Relaxed surfaces of Zr4N3 (C2/m)

Miller indices refer to the conventional cell with roughly a = 10.8 Å, b = 3.3 Å, c = 5.6 Å, beta = 100.7°. A slab's termination, or an adsorbate's site, needn't be the most stable one. Unless it was free, the lattice is the bulk crystal's, which may come from another functional.

A (31-1) slab with O added as an adsorbate (N12OZr16), relaxed in RPBE with the first 14 atoms held:
29
Lattice="6.5444 0 0 3.1986 6.5192 0 0 0 22.099" pbc="T T F"
N 0.008 0.013 6.239
N 6.497 3.278 6.214
Zr 1.538 1.703 6.32
N 3.244 3.254 6.252
Zr 4.963 1.689 6.433
Zr 8.214 4.816 6.431
Zr 4.795 4.861 6.419
N 4.887 1.633 8.628
Zr 6.501 3.292 8.562
N 4.855 4.891 8.611
N 8.157 4.912 8.626
Zr 6.523 0.012 8.657
Zr 3.271 3.281 8.684
Zr 6.517 6.49 8.704
Zr 4.868 1.629 10.914
Zr 4.822 4.934 10.911
Zr 8.143 4.89 10.928
N 3.268 0.022 10.983
Zr 1.631 1.634 11.018
N 3.251 3.282 10.96
N 9.729 6.503 10.974
Zr 3.316 0.044 13.148
Zr 6.49 0.092 13.14
Zr 3.178 3.229 13.133
Zr 6.555 3.233 13.218
O 4.832 4.927 13.341
N 1.626 1.638 13.391
N 4.88 1.65 13.353
N 8.114 4.915 13.355

A (31-1) slab with H added as an adsorbate (HN12Zr16), relaxed in RPBE with the first 14 atoms held:
29
Lattice="6.5444 0 0 3.1986 6.5192 0 0 0 22.099" pbc="T T F"
N 0.008 0.013 6.239
N 6.497 3.278 6.214
Zr 1.538 1.703 6.32
N 3.244 3.254 6.252
Zr 4.963 1.689 6.433
Zr 8.214 4.816 6.431
Zr 4.795 4.861 6.419
N 4.887 1.633 8.628
Zr 6.501 3.292 8.562
N 4.855 4.891 8.611
N 8.157 4.912 8.626
Zr 6.523 0.012 8.657
Zr 3.271 3.281 8.684
Zr 6.517 6.49 8.704
Zr 4.871 1.637 10.905
Zr 4.826 4.936 10.889
Zr 8.154 4.9 10.935
N 3.282 0.03 10.987
Zr 1.635 1.619 11.027
N 3.245 3.279 10.972
N 9.721 6.519 10.977
H 4.821 4.932 13.137
Zr 3.344 0.055 13.178
Zr 6.458 0.103 13.166
Zr 3.152 3.22 13.164
Zr 6.588 3.208 13.27
N 1.637 1.623 13.374
N 4.886 1.649 13.354
N 8.136 4.893 13.369

A (31-1) slab with H added as an adsorbate (HN12Zr16), relaxed in RPBE with the first 14 atoms held:
29
Lattice="6.5444 0 0 3.1986 6.5192 0 0 0 22.099" pbc="T T F"
N 0.008 0.013 6.239
N 6.497 3.278 6.214
Zr 1.538 1.703 6.32
N 3.244 3.254 6.252
Zr 4.963 1.689 6.433
Zr 8.214 4.816 6.431
Zr 4.795 4.861 6.419
N 4.887 1.633 8.628
Zr 6.501 3.292 8.562
N 4.855 4.891 8.611
N 8.157 4.912 8.626
Zr 6.523 0.012 8.657
Zr 3.271 3.281 8.684
Zr 6.517 6.49 8.704
Zr 4.876 1.637 10.908
Zr 4.827 4.947 10.886
Zr 8.144 4.888 10.948
N 3.298 0.023 11
Zr 1.652 1.607 11.028
N 3.257 3.277 10.975
N 9.712 6.515 10.974
Zr 6.46 0.141 13.147
Zr 3.168 3.177 13.142
Zr 6.529 6.474 13.229
N 4.885 1.658 13.344
N 8.245 4.899 13.335
N 1.617 1.635 13.382
Zr 6.602 3.295 13.381
H 5.805 4.923 14.452

A (31-1) slab with N added as an adsorbate (N13Zr16), relaxed in RPBE with the first 14 atoms held:
29
Lattice="6.5444 0 0 3.1986 6.5192 0 0 0 22.099" pbc="T T F"
N 0.008 0.013 6.239
N 6.497 3.278 6.214
Zr 1.538 1.703 6.32
N 3.244 3.254 6.252
Zr 4.963 1.689 6.433
Zr 8.214 4.816 6.431
Zr 4.795 4.861 6.419
N 4.887 1.633 8.628
Zr 6.501 3.292 8.562
N 4.855 4.891 8.611
N 8.157 4.912 8.626
Zr 6.523 0.012 8.657
Zr 3.271 3.281 8.684
Zr 6.517 6.49 8.704
Zr 4.87 1.625 10.921
Zr 4.82 4.94 10.932
Zr 8.155 4.901 10.928
N 3.277 0.018 10.99
Zr 1.64 1.625 11.012
N 3.248 3.275 10.98
N 9.733 6.515 10.985
Zr 3.24 3.266 13.147
Zr 6.543 0.035 13.159
Zr 6.505 3.271 13.232
Zr 6.475 6.519 13.164
N 4.856 4.901 13.335
N 8.122 4.901 13.342
N 1.629 1.636 13.36
N 4.892 1.651 13.351

A (31-1) slab with OH added as an adsorbate (HN12OZr16), relaxed in RPBE with the first 14 atoms held:
30
Lattice="6.5444 0 0 3.1986 6.5192 0 0 0 22.099" pbc="T T F"
N 0.008 0.013 6.239
N 6.497 3.278 6.214
Zr 1.538 1.703 6.32
N 3.244 3.254 6.252
Zr 4.963 1.689 6.433
Zr 8.214 4.816 6.431
Zr 4.795 4.861 6.419
N 4.887 1.633 8.628
Zr 6.501 3.292 8.562
N 4.855 4.891 8.611
N 8.157 4.912 8.626
Zr 6.523 0.012 8.657
Zr 3.271 3.281 8.684
Zr 6.517 6.49 8.704
Zr 4.866 1.635 10.918
Zr 8.145 4.893 10.941
Zr 4.835 4.954 10.9
N 3.3 0.021 11.006
N 6.519 0.003 10.967
Zr 1.655 1.604 11.036
N 3.261 3.281 10.969
Zr 6.448 0.132 13.136
Zr 3.156 3.182 13.13
N 8.241 4.904 13.277
Zr 6.522 6.487 13.279
N 1.593 1.641 13.409
N 4.869 1.659 13.351
Zr 6.602 3.301 13.434
O 6.127 4.94 14.909
H 5.209 4.939 15.232
